Relaxed structures from a DFT study of these cases:
- the reaction Hf(HCOO)2* + Cl* + HCOOH(g) → Hf(HCOO)3* + HCl(g) at a top Hf atom (originally bonded to 4 O and 3 Cl) on chlorinated monoclinic HfO2(-111), with 9.2 Cl per nm²
- the reaction Hf(HCOO)3* + Cl* → Hf vacancy + HfCl(HCOO)3(g) at a top Hf atom (originally bonded to 4 O and 3 Cl) on chlorinated monoclinic HfO2(-111), with 9.2 Cl per nm²
- the reaction Hf* + 4 Cl* → Hf vacancy + HfCl4(g) at a top Hf atom (originally bonded to 4 O and 3 Cl) on chlorinated monoclinic HfO2(-111), with 9.2 Cl per nm²
- the reaction Hf* + 4 Cl* + 3 HCOOH(g) → Hf vacancy + HfCl(HCOO)3(g) + 3 HCl(g) at a top Hf atom (originally bonded to 4 O and 3 Cl) on chlorinated monoclinic HfO2(-111), with 9.2 Cl per nm²
- a top Hf atom (originally bonded to 4 O and 3 Cl) carrying 3 HCOO (the surface has 3 Cl fewer) on chlorinated monoclinic HfO2(-111), with 9.2 Cl per nm²
- a top Hf atom (originally bonded to 4 O and 3 Cl) carrying 2 HCOO (the surface has 2 Cl fewer) on chlorinated monoclinic HfO2(-111), with 9.2 Cl per nm²

They can include metastable forms and reference structures, such as a clean host or a free molecule. Learned potentials proposed many of the starting structures, and made any amorphous part.

A slab (C3Cl21H3Hf36O66), relaxed in r2SCAN+rVV10 with the first 42 atoms held:
129
Lattice="11.8704 0 0 -4.9449 11.0328 0 0 0 30" pbc="T T F"
Cl 4.511 2.11 6
Cl -1.092 5.788 6.001
Cl 5.171 9.465 6
Cl -0.351 2.509 6.469
Cl 5.913 6.187 6.468
Cl 0.31 9.863 6.469
Cl 7.944 3.608 6.684
Cl 2.34 7.286 6.684
Cl -3.265 10.963 6.684
Cl 7.888 0.628 6.99
Cl 2.283 4.305 6.99
Cl -3.322 7.982 6.99
O 10.39 0.469 8.192
Hf 9.594 2.335 8.177
O 4.785 4.146 8.191
Hf 3.989 6.012 8.177
O -0.821 7.824 8.192
Hf -1.616 9.69 8.177
Hf 3.752 2.41 8.281
Hf -1.853 6.087 8.281
Hf 4.413 9.765 8.281
O 4.139 0.48 8.472
O -1.466 4.158 8.473
O 4.799 7.835 8.473
Hf 6.124 0.074 8.667
Hf 0.519 3.752 8.666
Hf 6.784 7.429 8.666
O 1.78 2.051 8.759
O 8.045 5.729 8.76
O 2.44 9.406 8.759
Hf 0.452 0.42 8.874
Hf 6.717 4.098 8.874
Hf 1.112 7.775 8.874
O 5.896 2.092 9.122
O 0.29 5.77 9.121
O 6.556 9.447 9.121
O -0.585 2.196 9.509
O 5.681 5.873 9.509
O 0.076 9.551 9.509
O 8.383 2.891 9.671
O 2.777 6.569 9.671
O -2.828 10.246 9.671
O 3.762 2.92 10.387
O -1.84 6.604 10.381
O 4.426 10.286 10.385
O 1.021 3.865 10.749
O 7.287 7.539 10.736
O 6.618 0.201 10.754
O 0.228 0.29 10.988
O 6.495 3.964 10.983
O 0.883 7.65 10.986
Hf 5.438 2.036 11.281
Hf -0.164 5.716 11.288
Hf 6.105 9.373 11.268
O -1.41 4.081 11.445
O 4.85 7.764 11.422
O 4.187 0.412 11.47
Hf -0.274 2.313 11.621
Hf 5.997 5.988 11.615
Hf 8.534 3.481 11.668
Hf 2.922 7.169 11.654
Hf 0.38 9.679 11.654
Hf -2.683 10.83 11.681
O 4.067 5.372 11.839
O 9.675 1.683 11.855
O -1.544 9.048 11.871
Hf 8.423 0.057 11.967
Hf 2.824 3.751 11.97
Hf -2.774 7.402 11.972
O 1.754 1.818 12.296
O 8.035 5.488 12.283
O 2.415 9.189 12.265
O 7.236 1.922 12.515
O 1.636 5.599 12.498
O -3.987 9.263 12.485
O 4.506 2.856 12.886
O -1.11 6.507 12.881
O 5.157 10.155 12.893
O 6.156 6.584 13.591
O -0.155 2.871 13.658
O 3.25 7.281 13.733
O 0.503 10.214 13.689
O 8.867 3.577 13.77
O -2.391 10.929 13.81
O 7.989 0.011 14.122
O 2.387 3.707 14.122
O -3.189 7.369 14.129
Hf 1.532 1.694 14.404
Hf 7.802 5.384 14.415
Hf 2.16 9.04 14.394
O 6.469 3.765 14.537
Hf 2.12 5.73 14.55
O 0.827 7.425 14.485
Hf -3.525 9.369 14.539
O 0.202 0.051 14.601
Hf 7.73 2.035 14.551
O 4.103 5.333 14.932
O 9.683 1.593 14.963
Hf 4.483 3.381 14.972
Hf -1.127 7.079 15.04
Hf 5.121 10.671 14.961
O 3.429 1.652 15.135
Hf 4.926 7.158 15.106
O -1.594 9.032 15.087
Hf -1.365 3.438 15.17
O -2.157 5.324 15.166
O 4 8.983 15.25
Hf -0.707 10.82 15.303
O 6.435 8.709 15.533
O 6.733 6.097 16.076
Cl 0.393 5.054 16.191
Cl 6.018 1.513 16.253
O 2.597 6.834 16.393
Cl 0.423 2.145 16.62
Cl 1.202 9.55 16.612
C 6.989 8.838 16.757
O -3.754 9.303 16.768
Cl 8.583 3.296 16.868
Cl 3.855 3.729 17.33
O 4.591 7.091 17.267
C 6.82 5.753 17.415
C 3.363 6.88 17.402
Cl -1.408 7.27 17.413
Cl 5.039 10.816 17.391
Cl -1.565 10.981 17.517
H 6.281 4.826 17.64
H 6.438 8.49 17.623
O 7.391 6.432 18.205
H 2.934 6.768 18.4

A slab (C3Cl21H3Hf36O66), relaxed in r2SCAN+rVV10 with the first 42 atoms held:
129
Lattice="11.8704 0 0 -4.9449 11.0328 0 0 0 30" pbc="T T F"
Cl 4.511 2.11 6
Cl -1.092 5.788 6.001
Cl 5.171 9.465 6
Cl -0.351 2.509 6.469
Cl 5.913 6.187 6.468
Cl 0.31 9.863 6.469
Cl 7.944 3.608 6.684
Cl 2.34 7.286 6.684
Cl -3.265 10.963 6.684
Cl 7.888 0.628 6.99
Cl 2.283 4.305 6.99
Cl -3.322 7.982 6.99
O 10.39 0.469 8.192
Hf 9.594 2.335 8.177
O 4.785 4.146 8.191
Hf 3.989 6.012 8.177
O -0.821 7.824 8.192
Hf -1.616 9.69 8.177
Hf 3.752 2.41 8.281
Hf -1.853 6.087 8.281
Hf 4.413 9.765 8.281
O 4.139 0.48 8.472
O -1.466 4.158 8.473
O 4.799 7.835 8.473
Hf 6.124 0.074 8.667
Hf 0.519 3.752 8.666
Hf 6.784 7.429 8.666
O 1.78 2.051 8.759
O 8.045 5.729 8.76
O 2.44 9.406 8.759
Hf 0.452 0.42 8.874
Hf 6.717 4.098 8.874
Hf 1.112 7.775 8.874
O 5.896 2.092 9.122
O 0.29 5.77 9.121
O 6.556 9.447 9.121
O -0.585 2.196 9.509
O 5.681 5.873 9.509
O 0.076 9.551 9.509
O 8.383 2.891 9.671
O 2.777 6.569 9.671
O -2.828 10.246 9.671
O 3.759 2.915 10.39
O -1.839 6.601 10.373
O 4.422 10.276 10.385
O 1.023 3.858 10.75
O 7.28 7.537 10.74
O 6.619 0.206 10.753
O 0.226 0.285 10.988
O 6.497 3.968 10.986
O 0.883 7.65 10.983
Hf 5.438 2.04 11.278
Hf -0.159 5.713 11.285
Hf 6.105 9.373 11.266
O 4.189 0.413 11.478
O -1.406 4.081 11.455
O 4.857 7.762 11.458
Hf -0.271 2.309 11.619
Hf 5.99 5.994 11.646
Hf 0.382 9.68 11.648
Hf 8.537 3.474 11.661
Hf 2.916 7.164 11.654
Hf -2.682 10.824 11.68
O 9.672 1.681 11.836
O 4.062 5.373 11.811
O -1.543 9.05 11.858
Hf 8.419 0.057 11.966
Hf 2.826 3.751 11.978
Hf -2.766 7.408 11.958
O 1.761 1.804 12.289
O 8.042 5.491 12.269
O 2.409 9.194 12.26
O 7.23 1.93 12.524
O 1.636 5.593 12.495
O -3.989 9.252 12.489
O 4.523 2.87 12.885
O -1.096 6.535 12.865
O 5.157 10.162 12.887
O -0.152 2.835 13.658
O 6.141 6.534 13.679
O 3.211 7.294 13.723
O 0.489 10.189 13.691
O 8.872 3.561 13.762
O -2.398 10.9 13.811
O 7.972 0.01 14.116
O 2.354 3.671 14.121
O -3.174 7.349 14.12
Hf 1.546 1.672 14.394
Hf 7.872 5.363 14.38
Hf 2.148 9.035 14.394
O 0.821 7.408 14.504
Hf -3.532 9.342 14.546
O 0.201 0.011 14.619
Hf 7.736 2.034 14.557
O 6.504 3.799 14.625
Hf 2.115 5.699 14.565
O 4.114 5.287 14.762
O 9.691 1.581 14.916
Hf 5.124 10.678 14.944
Hf 4.499 3.371 14.973
Hf -1.114 7.072 15.03
O 3.448 1.631 15.105
O -2.051 5.281 15.083
Hf 4.812 7.162 15.142
O -1.611 9.018 15.114
Hf -1.326 3.407 15.192
O 3.997 9.012 15.251
Hf -0.712 10.805 15.306
O 6.441 8.58 15.567
Cl 6.033 1.489 16.257
Cl 0.446 5.075 16.267
O 7.438 5.943 16.331
O 2.888 6.823 16.255
Cl 0.462 2.137 16.614
Cl 1.173 9.525 16.613
C 6.959 8.836 16.775
O -3.798 9.339 16.781
Cl 8.692 3.205 16.914
O 5.422 6.412 17.058
C 6.554 5.915 17.23
Cl 3.852 3.727 17.286
Cl -1.525 7.209 17.414
Cl 5.102 10.829 17.368
Cl -1.575 10.989 17.519
C 2.7 7.122 17.562
H 6.403 8.532 17.659
H 1.799 6.647 17.975
H 6.802 5.468 18.197
O 3.437 7.833 18.176

A slab (C3Cl21H3Hf36O66), relaxed in r2SCAN+rVV10 with the first 42 atoms held:
129
Lattice="11.8704 0 0 -4.9449 11.0328 0 0 0 30" pbc="T T F"
Cl 4.511 2.11 6
Cl -1.092 5.788 6.001
Cl 5.171 9.465 6
Cl -0.351 2.509 6.469
Cl 5.913 6.187 6.468
Cl 0.31 9.863 6.469
Cl 7.944 3.608 6.684
Cl 2.34 7.286 6.684
Cl -3.265 10.963 6.684
Cl 7.888 0.628 6.99
Cl 2.283 4.305 6.99
Cl -3.322 7.982 6.99
O 10.39 0.469 8.192
Hf 9.594 2.335 8.177
O 4.785 4.146 8.191
Hf 3.989 6.012 8.177
O -0.821 7.824 8.192
Hf -1.616 9.69 8.177
Hf 3.752 2.41 8.281
Hf -1.853 6.087 8.281
Hf 4.413 9.765 8.281
O 4.139 0.48 8.472
O -1.466 4.158 8.473
O 4.799 7.835 8.473
Hf 6.124 0.074 8.667
Hf 0.519 3.752 8.666
Hf 6.784 7.429 8.666
O 1.78 2.051 8.759
O 8.045 5.729 8.76
O 2.44 9.406 8.759
Hf 0.452 0.42 8.874
Hf 6.717 4.098 8.874
Hf 1.112 7.775 8.874
O 5.896 2.092 9.122
O 0.29 5.77 9.121
O 6.556 9.447 9.121
O -0.585 2.196 9.509
O 5.681 5.873 9.509
O 0.076 9.551 9.509
O 8.383 2.891 9.671
O 2.777 6.569 9.671
O -2.828 10.246 9.671
O 3.761 2.92 10.411
O -1.835 6.59 10.371
O 4.418 10.277 10.403
O 1.021 3.872 10.75
O 7.28 7.551 10.736
O 6.622 0.186 10.756
O 0.227 0.295 10.984
O 6.488 3.952 10.986
O 0.891 7.646 10.979
Hf 5.43 2.044 11.325
Hf -0.154 5.704 11.275
Hf 6.077 9.389 11.29
O 4.845 7.763 11.434
O 4.192 0.413 11.468
O -1.416 4.085 11.473
Hf -0.268 2.318 11.611
Hf 5.995 5.982 11.593
Hf 0.386 9.67 11.624
Hf 8.521 3.446 11.676
Hf 2.916 7.154 11.672
Hf -2.684 10.847 11.658
O 9.681 1.674 11.823
O 4.071 5.377 11.849
O -1.546 9.057 11.823
Hf -2.786 7.422 11.94
Hf 8.41 0.071 11.997
Hf 2.832 3.751 12.013
O 8.038 5.475 12.245
O 1.752 1.824 12.308
O 2.403 9.166 12.309
O 7.232 1.885 12.55
O 1.641 5.603 12.534
O -3.98 9.282 12.487
O -1.086 6.56 12.847
O 4.504 2.872 12.939
O 5.144 10.165 12.94
O -0.096 2.922 13.626
O 6.175 6.588 13.566
O 0.525 10.266 13.657
O 8.796 3.537 13.756
O 3.279 7.285 13.767
O -2.394 10.951 13.751
O 2.381 3.722 14.145
O -3.225 7.354 14.052
O 3.013 11.01 14.113
Hf 7.801 5.34 14.348
Hf 1.525 1.686 14.422
Hf 2.214 9.037 14.426
O 6.472 3.707 14.535
O 0.869 7.43 14.461
Hf -3.512 9.354 14.517
O 0.192 0.04 14.554
Hf 2.138 5.719 14.626
Hf 7.716 1.979 14.678
O 9.728 1.627 14.756
O -1.528 8.986 14.808
Hf -1.118 7.056 14.905
O -2.131 5.315 14.956
O 4.132 5.369 14.969
Hf 5.128 10.732 15.026
O 3.425 1.65 15.123
Hf 4.487 3.41 15.12
Hf -1.365 3.459 15.066
Hf 4.986 7.16 15.07
Hf -0.732 10.807 15.114
O 4.101 8.981 15.282
O 6.69 8.591 15.669
O 6.708 5.992 16.07
Cl 0.262 5.218 16.248
Cl 5.817 1.507 16.336
O 2.604 6.952 16.414
Cl 0.171 2.16 16.601
Cl 0.862 9.47 16.61
Cl 8.623 3.434 16.801
Cl -2.699 10.593 16.801
C 6.612 9.091 16.908
Cl 8.547 0.324 16.973
O 5.671 4.256 17.028
Cl 2.98 3.774 17.146
C 6.427 5.202 17.096
O 6.08 10.168 17.074
Cl -2.153 7.288 17.174
O 4.633 7.087 17.26
C 3.395 6.946 17.405
H 7.051 8.484 17.703
H 6.921 5.477 18.033
H 2.978 6.849 18.411

A slab (C3Cl21H3Hf36O66), relaxed in r2SCAN+rVV10 with the first 42 atoms held:
129
Lattice="11.8704 0 0 -4.9449 11.0328 0 0 0 30" pbc="T T F"
Cl 4.511 2.11 6
Cl -1.092 5.788 6.001
Cl 5.171 9.465 6
Cl -0.351 2.509 6.469
Cl 5.913 6.187 6.468
Cl 0.31 9.863 6.469
Cl 7.944 3.608 6.684
Cl 2.34 7.286 6.684
Cl -3.265 10.963 6.684
Cl 7.888 0.628 6.99
Cl 2.283 4.305 6.99
Cl -3.322 7.982 6.99
O 10.39 0.469 8.192
Hf 9.594 2.335 8.177
O 4.785 4.146 8.191
Hf 3.989 6.012 8.177
O -0.821 7.824 8.192
Hf -1.616 9.69 8.177
Hf 3.752 2.41 8.281
Hf -1.853 6.087 8.281
Hf 4.413 9.765 8.281
O 4.139 0.48 8.472
O -1.466 4.158 8.473
O 4.799 7.835 8.473
Hf 6.124 0.074 8.667
Hf 0.519 3.752 8.666
Hf 6.784 7.429 8.666
O 1.78 2.051 8.759
O 8.045 5.729 8.76
O 2.44 9.406 8.759
Hf 0.452 0.42 8.874
Hf 6.717 4.098 8.874
Hf 1.112 7.775 8.874
O 5.896 2.092 9.122
O 0.29 5.77 9.121
O 6.556 9.447 9.121
O -0.585 2.196 9.509
O 5.681 5.873 9.509
O 0.076 9.551 9.509
O 8.383 2.891 9.671
O 2.777 6.569 9.671
O -2.828 10.246 9.671
O 3.758 2.923 10.405
O -1.837 6.601 10.379
O 4.423 10.283 10.392
O 7.287 7.557 10.738
O 6.62 0.187 10.753
O 1.022 3.868 10.753
O 0.23 0.291 10.99
O 6.492 3.959 10.983
O 0.887 7.645 10.983
Hf 5.418 2.049 11.312
Hf -0.157 5.706 11.281
Hf 6.097 9.378 11.278
O 4.844 7.766 11.411
O 4.185 0.413 11.468
O -1.411 4.08 11.451
Hf -0.264 2.315 11.625
Hf 5.99 5.99 11.6
Hf 0.384 9.671 11.619
Hf 8.534 3.463 11.653
Hf 2.92 7.156 11.669
Hf -2.689 10.84 11.679
O 9.68 1.673 11.835
O 4.071 5.378 11.847
O -1.544 9.054 11.834
Hf 8.418 0.053 11.978
Hf 2.836 3.75 12.014
Hf -2.782 7.425 11.96
O 8.035 5.488 12.242
O 1.758 1.827 12.317
O 2.407 9.174 12.295
O 7.241 1.893 12.515
O 1.64 5.598 12.522
O -3.987 9.276 12.519
O 4.515 2.879 12.927
O -1.12 6.513 12.868
O 5.134 10.141 12.908
O -0.12 2.9 13.647
O 6.168 6.625 13.568
O 0.526 10.263 13.646
O 8.839 3.561 13.735
O 3.28 7.28 13.754
O -2.398 10.95 13.775
O -3.233 7.363 14.103
O 2.396 3.717 14.151
O 3.021 11.015 14.153
Hf 7.806 5.365 14.336
Hf 1.555 1.703 14.437
O 0.845 7.429 14.445
Hf 2.199 9.019 14.411
O 0.185 0.075 14.53
O 6.481 3.739 14.497
Hf 7.705 2.022 14.556
Hf 2.141 5.727 14.602
Hf -3.546 9.368 14.58
O 9.681 1.6 14.835
O -1.539 8.985 14.831
Hf -1.131 7.048 14.949
O 4.136 5.379 14.972
Hf 5.14 10.696 14.972
O 3.492 1.651 15.117
Hf -1.379 3.441 15.113
Hf 4.514 3.431 15.147
O -2.182 5.306 15.087
Hf 5.003 7.186 15.115
Hf -0.713 10.796 15.117
O 4.061 8.973 15.259
O 6.602 8.807 15.798
O 6.712 6.003 16.04
Cl 0.289 5.152 16.204
Cl 5.973 1.451 16.3
O 2.517 6.916 16.397
Cl 0.224 2.153 16.606
Cl 0.952 9.498 16.607
Cl 8.617 3.252 16.841
Cl -2.662 10.627 16.813
O 5.726 4.247 17.001
C 6.453 5.218 17.08
Cl 3.051 3.712 17.183
O 4.544 6.966 17.249
C 6.805 8.933 17.228
Cl -1.883 7.325 17.262
Cl 4.543 10.973 17.333
C 3.31 6.846 17.388
H 6.831 9.982 17.514
O 6.913 8.002 17.939
H 6.933 5.52 18.011
H 2.888 6.714 18.389

A slab (C3Cl21H3Hf36O66), relaxed in r2SCAN+rVV10 with the first 42 atoms held:
129
Lattice="11.8704 0 0 -4.9449 11.0328 0 0 0 30" pbc="T T F"
Cl 4.511 2.11 6
Cl -1.092 5.788 6.001
Cl 5.171 9.465 6
Cl -0.351 2.509 6.469
Cl 5.913 6.187 6.468
Cl 0.31 9.863 6.469
Cl 7.944 3.608 6.684
Cl 2.34 7.286 6.684
Cl -3.265 10.963 6.684
Cl 7.888 0.628 6.99
Cl 2.283 4.305 6.99
Cl -3.322 7.982 6.99
O 10.39 0.469 8.192
Hf 9.594 2.335 8.177
O 4.785 4.146 8.191
Hf 3.989 6.012 8.177
O -0.821 7.824 8.192
Hf -1.616 9.69 8.177
Hf 3.752 2.41 8.281
Hf -1.853 6.087 8.281
Hf 4.413 9.765 8.281
O 4.139 0.48 8.472
O -1.466 4.158 8.473
O 4.799 7.835 8.473
Hf 6.124 0.074 8.667
Hf 0.519 3.752 8.666
Hf 6.784 7.429 8.666
O 1.78 2.051 8.759
O 8.045 5.729 8.76
O 2.44 9.406 8.759
Hf 0.452 0.42 8.874
Hf 6.717 4.098 8.874
Hf 1.112 7.775 8.874
O 5.896 2.092 9.122
O 0.29 5.77 9.121
O 6.556 9.447 9.121
O -0.585 2.196 9.509
O 5.681 5.873 9.509
O 0.076 9.551 9.509
O 8.383 2.891 9.671
O 2.777 6.569 9.671
O -2.828 10.246 9.671
O 3.767 2.938 10.379
O -1.863 6.592 10.408
O 4.442 10.28 10.393
O 6.623 0.202 10.737
O 1.001 3.868 10.742
O 7.289 7.551 10.746
O 0.223 0.268 10.992
O 6.497 3.974 10.976
O 0.88 7.645 10.992
Hf 5.431 2.032 11.268
Hf -0.165 5.708 11.298
Hf 6.124 9.353 11.257
O 4.836 7.763 11.378
O 4.2 0.408 11.463
O -1.422 4.083 11.486
Hf -0.278 2.299 11.614
Hf 5.977 5.978 11.558
Hf 0.378 9.658 11.615
Hf 8.518 3.482 11.709
Hf 2.907 7.17 11.737
Hf -2.681 10.822 11.679
O 9.663 1.675 11.847
O -1.547 9.043 11.823
Hf 8.385 0.079 11.94
O 4.076 5.374 11.881
Hf 2.785 3.785 11.957
Hf -2.777 7.415 12.019
O 1.775 1.82 12.259
O 2.423 9.2 12.257
O 7.947 5.522 12.367
O 7.232 1.934 12.501
O 1.611 5.603 12.504
O -3.945 9.273 12.554
O 4.491 2.852 12.865
O -1.115 6.533 12.904
O 5.16 10.134 12.89
O -0.174 2.743 13.613
O 0.506 10.098 13.632
O 8.876 3.57 13.806
O 3.068 7.318 13.807
O -2.285 10.999 13.783
Cl 5.841 6.863 13.915
O 2.44 3.713 14.046
O 3.103 11.003 14.075
O -3.184 7.358 14.208
Hf 1.554 1.727 14.367
Hf 2.128 9.047 14.388
O 0.269 0.101 14.509
O 6.472 3.84 14.549
Hf 7.829 5.361 14.529
Hf 7.623 1.994 14.629
Hf -3.357 9.382 14.646
Hf 2.001 5.711 14.7
Hf 5.238 10.708 14.778
Hf 4.521 3.259 14.885
O 0.886 7.516 14.883
O -1.422 8.965 14.942
O 0.102 5.06 14.983
Hf -1.076 6.925 15.037
O 5.747 1.44 15.066
O 9.743 1.521 15.075
Hf -1.31 3.536 15.103
Hf -0.635 10.952 15.165
O 3.298 1.735 15.405
O -2.296 5.282 15.458
O 3.799 5.036 15.675
O 3.83 9.421 15.865
Cl 6.628 9.012 16.298
O 6.985 5.91 16.355
Cl 0.398 2.437 16.62
O 3.812 7.381 16.638
Cl 1.08 9.942 16.686
C 4.031 8.57 16.83
Cl 8.35 2.999 16.882
Cl -2.542 10.561 16.888
O 1.782 5.829 16.993
Cl -1.251 7.164 17.463
Cl 4.964 3.21 17.618
C 6.981 6.01 17.604
Hf 3.93 5.463 17.689
H 4.348 8.956 17.802
C 1.369 4.995 17.882
H 0.299 4.915 18.086
H 7.93 6.142 18.137
O 5.915 5.996 18.266
O 2.227 4.35 18.521
Cl 3.415 6.864 19.582

A slab (C3Cl21H3Hf36O66), relaxed in r2SCAN+rVV10 with the first 42 atoms held:
129
Lattice="11.8704 0 0 -4.9449 11.0328 0 0 0 30" pbc="T T F"
Cl 4.511 2.11 6
Cl -1.092 5.788 6.001
Cl 5.171 9.465 6
Cl -0.351 2.509 6.469
Cl 5.913 6.187 6.468
Cl 0.31 9.863 6.469
Cl 7.944 3.608 6.684
Cl 2.34 7.286 6.684
Cl -3.265 10.963 6.684
Cl 7.888 0.628 6.99
Cl 2.283 4.305 6.99
Cl -3.322 7.982 6.99
O 10.39 0.469 8.192
Hf 9.594 2.335 8.177
O 4.785 4.146 8.191
Hf 3.989 6.012 8.177
O -0.821 7.824 8.192
Hf -1.616 9.69 8.177
Hf 3.752 2.41 8.281
Hf -1.853 6.087 8.281
Hf 4.413 9.765 8.281
O 4.139 0.48 8.472
O -1.466 4.158 8.473
O 4.799 7.835 8.473
Hf 6.124 0.074 8.667
Hf 0.519 3.752 8.666
Hf 6.784 7.429 8.666
O 1.78 2.051 8.759
O 8.045 5.729 8.76
O 2.44 9.406 8.759
Hf 0.452 0.42 8.874
Hf 6.717 4.098 8.874
Hf 1.112 7.775 8.874
O 5.896 2.092 9.122
O 0.29 5.77 9.121
O 6.556 9.447 9.121
O -0.585 2.196 9.509
O 5.681 5.873 9.509
O 0.076 9.551 9.509
O 8.383 2.891 9.671
O 2.777 6.569 9.671
O -2.828 10.246 9.671
O 3.766 2.937 10.376
O -1.864 6.592 10.407
O 4.443 10.278 10.394
O 6.624 0.199 10.737
O 0.999 3.868 10.741
O 7.287 7.551 10.746
O 0.223 0.268 10.993
O 6.498 3.974 10.976
O 0.88 7.644 10.992
Hf 5.433 2.031 11.264
Hf -0.167 5.71 11.3
Hf 6.125 9.352 11.257
O 4.836 7.762 11.383
O 4.203 0.409 11.465
O -1.421 4.085 11.491
Hf -0.278 2.299 11.617
Hf 5.977 5.978 11.559
Hf 0.379 9.656 11.614
Hf 8.52 3.481 11.71
Hf 2.906 7.167 11.739
Hf -2.682 10.826 11.679
O 9.663 1.674 11.846
O -1.548 9.047 11.816
Hf 8.385 0.075 11.941
O 4.076 5.373 11.882
Hf 2.783 3.784 11.954
Hf -2.776 7.419 12.018
O 1.774 1.823 12.261
O 2.425 9.195 12.261
O 7.947 5.523 12.369
O 7.235 1.932 12.497
O 1.611 5.603 12.503
O -3.945 9.272 12.554
O 4.49 2.854 12.855
O -1.116 6.55 12.901
O 5.162 10.134 12.89
O -0.178 2.734 13.618
O 0.509 10.085 13.631
O 8.88 3.572 13.809
O 3.055 7.311 13.816
O -2.29 11.003 13.782
Cl 5.841 6.863 13.921
O 2.442 3.712 14.046
O 3.102 10.996 14.077
O -3.189 7.354 14.214
Hf 1.546 1.728 14.378
Hf 2.123 9.04 14.396
O 0.267 0.095 14.513
O 6.474 3.84 14.536
Hf 7.832 5.357 14.527
Hf 7.625 1.992 14.623
Hf -3.356 9.381 14.645
Hf 1.996 5.696 14.707
Hf 5.237 10.709 14.778
Hf 4.52 3.263 14.869
O 0.078 5.07 14.923
O 0.894 7.508 14.945
O -1.419 8.971 14.918
O 5.746 1.435 15.036
Hf -1.085 6.926 15.043
O 9.744 1.52 15.071
Hf -1.304 3.539 15.115
Hf -0.637 10.955 15.153
O 3.303 1.739 15.399
O -2.307 5.281 15.477
O 3.82 5.058 15.661
O 3.824 9.429 15.879
Cl 6.629 9.006 16.302
O 6.922 5.859 16.372
Cl 0.409 2.461 16.622
O 3.801 7.404 16.694
Cl 1.072 9.961 16.694
Cl 8.342 2.982 16.884
C 4.03 8.595 16.855
Cl -2.544 10.572 16.879
Cl 1.587 5.575 17.398
Cl -1.397 7.247 17.443
Cl 5.006 3.201 17.532
C 6.991 6.092 17.598
Hf 4.035 5.465 17.663
H 4.365 9.001 17.813
H 7.965 6.28 18.067
O 5.95 6.14 18.312
O 3.569 6.894 19.346
O 3.558 4.733 19.652
C 3.443 5.91 20.119
H 3.238 6.054 21.186

A slab (C3Cl21H3Hf36O66), relaxed in r2SCAN+rVV10 with the first 42 atoms held:
129
Lattice="11.8704 0 0 -4.9449 11.0328 0 0 0 30" pbc="T T F"
Cl 4.511 2.11 6
Cl -1.092 5.788 6.001
Cl 5.171 9.465 6
Cl -0.351 2.509 6.469
Cl 5.913 6.187 6.468
Cl 0.31 9.863 6.469
Cl 7.944 3.608 6.684
Cl 2.34 7.286 6.684
Cl -3.265 10.963 6.684
Cl 7.888 0.628 6.99
Cl 2.283 4.305 6.99
Cl -3.322 7.982 6.99
O 10.39 0.469 8.192
Hf 9.594 2.335 8.177
O 4.785 4.146 8.191
Hf 3.989 6.012 8.177
O -0.821 7.824 8.192
Hf -1.616 9.69 8.177
Hf 3.752 2.41 8.281
Hf -1.853 6.087 8.281
Hf 4.413 9.765 8.281
O 4.139 0.48 8.472
O -1.466 4.158 8.473
O 4.799 7.835 8.473
Hf 6.124 0.074 8.667
Hf 0.519 3.752 8.666
Hf 6.784 7.429 8.666
O 1.78 2.051 8.759
O 8.045 5.729 8.76
O 2.44 9.406 8.759
Hf 0.452 0.42 8.874
Hf 6.717 4.098 8.874
Hf 1.112 7.775 8.874
O 5.896 2.092 9.122
O 0.29 5.77 9.121
O 6.556 9.447 9.121
O -0.585 2.196 9.509
O 5.681 5.873 9.509
O 0.076 9.551 9.509
O 8.383 2.891 9.671
O 2.777 6.569 9.671
O -2.828 10.246 9.671
O 3.772 2.926 10.368
O -1.864 6.599 10.402
O 4.444 10.291 10.424
O 6.637 0.201 10.744
O 1.004 3.866 10.733
O 7.283 7.556 10.756
O 0.224 0.274 10.997
O 6.497 3.963 10.977
O 0.884 7.65 10.992
Hf 5.46 2.011 11.243
Hf -0.176 5.712 11.287
Hf 6.103 9.369 11.316
O 4.828 7.759 11.37
O 4.202 0.411 11.455
O -1.422 4.088 11.47
Hf 5.975 5.976 11.549
Hf -0.277 2.302 11.62
Hf 0.383 9.667 11.614
Hf 8.525 3.481 11.703
Hf 2.911 7.171 11.721
Hf -2.683 10.828 11.679
O -1.547 9.049 11.825
O 9.671 1.688 11.85
Hf 2.782 3.769 11.933
O 4.069 5.365 11.872
Hf 8.436 0.06 12.007
Hf -2.784 7.429 12.011
O 1.77 1.825 12.272
O 2.424 9.207 12.269
O 7.942 5.526 12.354
O 7.254 1.919 12.518
O 1.599 5.59 12.487
O -3.947 9.289 12.56
O 4.493 2.831 12.823
O -1.113 6.531 12.899
O 5.154 10.123 12.968
O -0.15 2.798 13.612
O 0.488 10.105 13.628
O 8.877 3.642 13.797
O 3.055 7.291 13.777
O -2.311 11.013 13.787
Cl 5.856 6.874 13.884
O 2.461 3.721 14.047
O -3.173 7.352 14.177
O 3.104 10.979 14.197
Hf 1.521 1.729 14.393
Hf 2.123 9.044 14.375
O 6.479 3.845 14.516
Hf 7.821 5.376 14.5
O 0.236 0.118 14.604
Hf 7.637 2.012 14.623
Hf 1.992 5.712 14.613
Hf -3.386 9.388 14.646
Hf 4.536 3.219 14.787
O 9.756 1.614 14.913
O 0.879 7.521 14.858
O 5.739 1.448 15.035
O 0.096 5.107 14.986
Hf -1.086 6.942 15.025
O -1.442 8.968 14.974
Hf 5.208 10.757 15.012
Hf -1.314 3.579 15.106
Hf -0.66 10.956 15.153
O 3.293 1.746 15.394
O 4.011 5.145 15.441
O -2.344 5.33 15.514
O 3.797 8.936 15.774
Cl 6.756 8.751 16.221
O 6.707 5.748 16.438
Cl 0.457 2.6 16.635
Cl 1.066 9.981 16.675
Cl 8.345 3.02 16.859
O 2.199 6.004 16.89
Cl -2.546 10.596 16.9
C 3.777 8.657 17.028
Hf 4.474 5.59 17.281
Cl 9.93 0.058 17.453
Cl -1.055 7.115 17.489
O 4.354 7.647 17.484
Cl 4.903 3.229 17.57
C 7.12 5.901 17.647
H 3.188 9.271 17.704
H 8.188 6.025 17.853
C 1.956 5.639 18.092
H 0.924 5.571 18.444
O 6.254 5.915 18.547
O 2.942 5.385 18.829
